Relaxed surfaces of AlBN2 (I-42d)

Miller indices refer to the conventional cell with roughly a = 4.0 Å, c = 7.8 Å. A slab's termination, or an adsorbate's site, needn't be the most stable one. Unless it was free, the lattice is the bulk crystal's, which may come from another functional.

A (102) slab (16 Al, 16 B and 32 N atoms), relaxed in r2SCAN:
64
Lattice="4.0765 0 0 0 11.1923 0 0 0 23.9957" pbc="T T F"
N 3.242 1.625 7.024
N 2.884 9.748 7.032
Al 3.955 11.173 7.146
N 3.376 4.178 7.188
Al 3.906 8.27 7.172
N 3.07 6.706 7.322
B 3.909 2.841 7.452
B 3.893 5.511 7.493
Al 2.067 1.325 8.436
Al 2.034 4.133 8.446
N 1.014 5.663 8.399
N 1.246 8.292 8.413
B 2.073 9.689 8.413
B 2.023 6.896 8.462
N 0.856 2.731 8.562
N 1.082 10.94 8.551
N 3.084 9.774 9.712
N 3.291 1.225 9.89
N 2.834 6.825 9.925
Al 0.021 8.207 9.877
B 0.005 11.023 9.877
B 0.011 2.628 9.961
Al 4.068 5.414 9.975
N 3.052 3.857 10.073
N 1.022 2.701 11.185
Al 2.045 1.144 11.269
B 2.045 3.939 11.322
N 1.25 5.335 11.338
B 2.049 6.739 11.311
Al 2.058 9.532 11.252
N 0.818 10.931 11.253
N 1.033 7.975 11.432
N 3.072 6.814 12.563
Al 0.007 2.453 12.727
N 2.856 3.859 12.742
Al 0.02 5.257 12.744
B 0.011 8.05 12.684
N 3.289 9.454 12.657
B 0.006 10.851 12.674
N 3.061 0.896 12.811
N 1.013 10.932 13.922
B 2.05 0.969 14.035
Al 2.03 9.376 14.021
N 1.253 2.372 14.106
B 2.044 3.767 14.119
Al 2.059 6.582 14.118
N 0.796 7.965 14.071
N 1.045 5.016 14.283
N 2.894 0.866 15.433
N 3.12 3.849 15.445
B 4.061 7.893 15.534
Al 4.072 10.656 15.55
Al 0.029 2.272 15.56
B 0.035 5.101 15.583
N 3.284 6.497 15.582
N 3.053 9.126 15.597
B 1.87 0.756 16.544
B 1.854 9.278 16.503
N 1.032 8.084 16.674
Al 1.917 3.617 16.85
Al 1.867 6.519 16.824
N 1.338 10.611 16.807
N 1.204 1.972 16.972
N 0.846 5.042 16.963

A (110) slab (8 Al, 8 B and 16 N atoms), relaxed in r2SCAN:
32
Lattice="4.7967 0 0 -1.3322 4.6079 0 0 0 24.3193" pbc="T T F"
N 1.998 4.111 7
Al 1.651 2.352 7.2
N 0.025 1.539 7.293
B 4.591 0.081 7.404
N -0.634 3.894 8.365
Al 2.397 0.014 8.517
B -0.659 2.289 8.524
N 2.619 1.842 8.709
N 0.213 1.852 9.853
B 1.745 2.307 10.004
Al -1.312 4.606 10.007
N 1.751 3.913 10.14
N 2.425 1.606 11.281
B 2.419 0.001 11.431
Al -0.647 2.303 11.443
N -0.451 4.155 11.597
N 1.947 4.155 12.722
B 0.021 0.001 12.888
Al 1.752 2.303 12.877
N 0.027 1.606 13.038
N -0.647 3.913 14.179
B -0.654 2.307 14.316
Al 1.086 4.606 14.312
N 2.611 1.852 14.466
N 0.22 1.842 15.611
Al -0.001 0.014 15.803
B 1.739 2.289 15.796
N 1.765 3.894 15.954
B 2.193 0.081 16.915
N 2.424 1.539 17.026
Al 4.05 2.352 17.12
N -0.401 4.111 17.319

A (103) slab (20 Al, 20 B and 40 N atoms), relaxed in r2SCAN with the first 30 atoms held:
80
Lattice="7.4995 0 0 2.2158 7.8461 0 0 0 24.7475" pbc="T T F"
B 2.812 1.324 10.479
B 3.92 5.247 10.479
N 4.231 1.982 10.866
N 5.339 5.905 10.866
Al 5.454 0.578 11.02
Al 6.562 4.501 11.02
N 7.112 1.397 11.291
N 8.219 5.32 11.291
Al 1.704 3.755 11.562
Al 2.812 7.678 11.562
N 2.373 0.389 11.716
N 3.481 4.312 11.716
B 4.346 3.009 12.103
B 5.454 6.932 12.103
N 5.884 3.405 12.374
N 6.992 7.328 12.374
B 6.988 2.262 12.644
B 8.096 6.185 12.644
N 0.907 2.921 13.032
N 2.015 6.844 13.032
Al 2.13 1.516 13.186
Al 3.238 5.439 13.186
N 3.788 2.335 13.456
N 4.896 6.258 13.456
Al 4.772 0.77 13.727
Al 5.88 4.693 13.727
N 6.549 1.327 13.881
N 7.657 5.25 13.881
B 7.414 0.024 14.269
B 8.522 3.947 14.269
N 6.761 0.117 6.69
Al 0.848 1.142 6.969
N 2.472 1.999 7.23
Al 9.246 6.22 7.215
N 3.588 6.299 7.522
B 6.227 0.858 7.868
N 8.439 4.685 7.925
B 3.485 1.257 7.965
N 4.936 1.52 8.01
N 5.981 5.421 8.025
B 4.515 5.299 8.071
B 7.078 4.487 8.382
Al 2.215 3.44 8.486
N 7.534 1.191 8.679
Al 3.448 7.503 8.913
N 3.907 4.32 9.061
N 2.95 0.416 9.163
Al 5 2.828 9.313
Al 6.205 6.735 9.308
N 6.779 3.442 9.502
N 7.948 7.154 9.645
B 7.69 2.137 9.884
N 1.704 2.519 10.142
B 8.797 6.197 10.249
N 2.797 6.377 10.259
N 1.474 0.388 14.495
B 4.884 7.299 14.508
N 2.579 4.395 14.604
B 3.665 3.279 14.863
N 6.12 7.665 15.109
N 5.1 3.925 15.235
Al 6.27 2.474 15.414
Al 7.402 6.39 15.46
N 7.958 3.206 15.56
N 9.11 7.12 15.71
Al 1.511 1.675 15.838
N 3.322 2.368 16.059
Al 2.611 5.464 16.258
B 5.401 4.971 16.355
B 6.897 0.426 16.73
N 5.728 1.329 16.745
B 7.938 4.199 16.73
N 6.819 5.155 16.73
N 4.35 5.859 16.809
B 4.268 1.39 16.863
N 0.732 0.77 17.25
N 1.67 4.333 17.495
Al 4.47 7.567 17.554
Al 2.613 2.761 17.766
N 3.422 1.05 18.045

A (101) slab (12 Al, 12 B and 24 N atoms), relaxed in r2SCAN:
48
Lattice="4.0765 0 0 0 8.6841 0 0 0 24.7183" pbc="T T F"
N 2.627 7.374 6.952
Al 3.598 5.954 7.458
Al 2.957 0.33 7.808
B 1.508 7.448 7.86
N 2.966 4.397 8.034
N 1.007 0.153 8.091
B 3.864 3.36 8.567
N 1.026 6.219 8.569
N 3.415 1.969 8.711
B 1.923 4.939 9.056
B 0.232 0.684 9.396
N 0.972 3.76 9.418
N 3.243 8.3 9.634
Al 2.098 2.365 10.019
Al 0.009 6.759 10.092
N 2.816 5.441 10.493
N 0.934 1.124 10.664
Al 0.001 4.122 11.004
Al 2.127 8.451 11.056
N 3.1 2.671 11.606
N 1.06 7.022 11.64
B 2.058 5.803 11.875
B 0.059 1.489 11.957
N 1.288 4.474 12.293
N 3.326 0.162 12.425
B 2.097 3.147 12.761
B 0.019 7.517 12.843
N 1.062 1.965 13.112
N 3.098 6.298 13.079
Al 2.039 0.514 13.714
Al 0.089 4.869 13.662
N 2.973 3.512 14.054
N 0.777 7.879 14.226
Al 2.048 6.561 14.626
Al 0.059 2.271 14.699
N 1.205 5.02 15.084
N 3.011 0.876 15.3
B 2.271 3.952 15.323
B 3.961 8.381 15.663
N 1.376 2.667 16.007
N 3.064 7.101 16.149
B 1.826 1.276 16.151
N 3.045 4.483 16.627
N 0.928 0.24 16.685
Al 0.918 4.306 16.91
B 3.546 5.873 16.858
Al 1.56 7.366 17.26
N 0.589 5.946 17.766
